Relaxed surfaces of Sr2CuSi3 (Fmmm)

Miller indices refer to the conventional cell with roughly a = 8.2 Å, b = 9.3 Å, c = 14.3 Å. A slab's termination, or an adsorbate's site, needn't be the most stable one. Unless it was free, the lattice is the bulk crystal's, which may come from another functional.

A (111) slab (4 Cu, 12 Si and 8 Sr atoms), relaxed in r2SCAN:
24
Lattice="6.2087 0 0 -2.7052 7.734 0 0 0 24.8559" pbc="T T F"
Si 2.053 7.223 7.717
Cu 3.649 3.443 8.118
Sr 1.731 0.546 8.214
Sr 0.404 4.523 8.18
Si 4.9 1.626 8.603
Si 3.485 5.638 8.646
Si 0.038 2.205 10.509
Si -1.307 6.016 10.544
Sr 1.802 7.143 11.026
Sr 3.1 3.245 11.058
Si 1.381 0.473 11.508
Cu 0.017 4.343 11.473
Si 1.324 4.81 13.348
Cu 2.689 0.94 13.383
Sr -0.395 2.038 13.798
Sr -1.802 5.874 13.83
Si 2.667 3.078 14.347
Si 1.307 7.001 14.312
Si 2.723 7.379 16.21
Si 4.014 3.657 16.253
Sr 0.974 4.737 16.642
Sr 2.302 0.76 16.676
Cu 5.264 1.841 16.738
Si 4.156 5.794 17.139

A (111) slab (4 Cu, 12 Si and 8 Sr atoms), relaxed in r2SCAN:
24
Lattice="6.2087 0 0 -2.7052 7.734 0 0 0 24.8006" pbc="T T F"
Si -0.084 2.161 7.889
Si -1.424 6 7.887
Sr 3.074 3.26 8.036
Sr 1.752 7.115 8.051
Si 1.39 0.483 8.598
Cu -0.003 4.341 8.658
Cu 2.782 0.973 10.464
Si 1.38 4.823 10.469
Sr -0.415 2.032 11.03
Sr -1.774 5.879 11.042
Si 2.689 3.099 11.442
Si 1.337 6.986 11.434
Si 4.074 3.58 13.367
Si 2.722 7.467 13.359
Sr 2.322 0.8 13.771
Sr 0.976 4.687 13.758
Cu 5.333 1.859 14.336
Si 4.03 5.743 14.332
Cu -0.795 6.225 16.142
Si 0.517 2.349 16.203
Sr 3.658 3.451 16.75
Sr 2.336 7.307 16.765
Si 1.991 0.671 16.912
Si 0.626 4.567 16.914

A (010) slab (6 Cu, 18 Si and 12 Sr atoms), relaxed in r2SCAN:
36
Lattice="8.1965 0 0 -4.0982 7.0949 0 0 0 29.3917" pbc="T T F"
Sr 0 0 8.003
Sr -2.049 3.547 8.026
Si 6.117 1.144 10.032
Si 0.044 2.367 10.026
Si 4.055 4.728 10.026
Si -2.019 5.951 10.032
Si 2.102 1.209 10.059
Cu 4.113 2.373 10.057
Cu -0.015 4.722 10.057
Si 1.996 5.886 10.059
Sr 0 0 12.34
Sr 4.098 0 12.399
Sr -2.049 3.547 12.351
Sr 2.049 3.547 12.364
Si 2.025 1.187 14.696
Si 6.176 1.192 14.696
Cu -0.001 2.366 14.696
Si 4.099 2.381 14.696
Si 0 4.713 14.696
Cu 4.1 4.729 14.696
Si -2.078 5.903 14.696
Si 2.073 5.908 14.696
Sr 4.098 0 16.993
Sr -2.049 3.547 17.041
Sr 2.049 3.547 17.028
Sr 0 0 17.052
Si 2.102 1.209 19.332
Cu 4.113 2.373 19.335
Cu -0.015 4.722 19.335
Si 1.996 5.886 19.332
Si 6.117 1.144 19.359
Si 0.044 2.367 19.366
Si 4.055 4.728 19.366
Si -2.019 5.951 19.359
Sr 0 0 21.388
Sr -2.049 3.547 21.365

A (110) slab (8 Cu, 24 Si and 16 Sr atoms), relaxed in r2SCAN:
48
Lattice="6.2087 0 0 0 14.1897 0 0 0 27.7546" pbc="T T F"
Sr 5.121 7.095 7.696
Si 1.955 5.95 7.782
Si 1.955 8.24 7.782
Sr 0.381 3.614 9.184
Si 3.476 4.793 9.159
Si 3.476 9.397 9.159
Sr 0.381 10.576 9.184
Cu 3.659 2.583 9.56
Cu 3.659 11.607 9.56
Si 4.95 1.162 10.743
Si 4.95 13.028 10.743
Si 4.855 5.895 10.819
Sr 1.768 7.095 10.832
Si 4.855 8.295 10.819
Sr 1.806 0 10.866
Si 0.026 2.397 12.324
Cu 6.208 4.736 12.32
Cu 6.208 9.453 12.32
Si 0.026 11.793 12.324
Sr 3.094 3.567 12.364
Sr 3.094 10.623 12.364
Sr 4.526 0 13.848
Si 1.406 1.193 13.876
Si 1.299 5.902 13.878
Sr 4.388 7.095 13.907
Si 1.299 8.288 13.878
Si 1.406 12.997 13.876
Cu 2.706 2.358 15.435
Sr 5.82 3.528 15.39
Si 2.679 4.698 15.431
Si 2.679 9.492 15.431
Sr 5.82 10.662 15.39
Cu 2.706 11.831 15.435
Sr 0.937 0 16.923
Si 4.059 1.2 16.935
Sr 0.899 7.095 16.889
Si 4.059 12.989 16.935
Si 3.963 5.933 17.012
Si 3.963 8.256 17.012
Cu 5.254 4.512 18.195
Cu 5.254 9.678 18.195
Si 5.438 2.302 18.595
Sr 2.324 3.481 18.57
Sr 2.324 10.709 18.57
Si 5.438 11.888 18.595
Si 0.75 1.145 19.973
Si 0.75 13.045 19.973
Sr 3.793 0 20.059
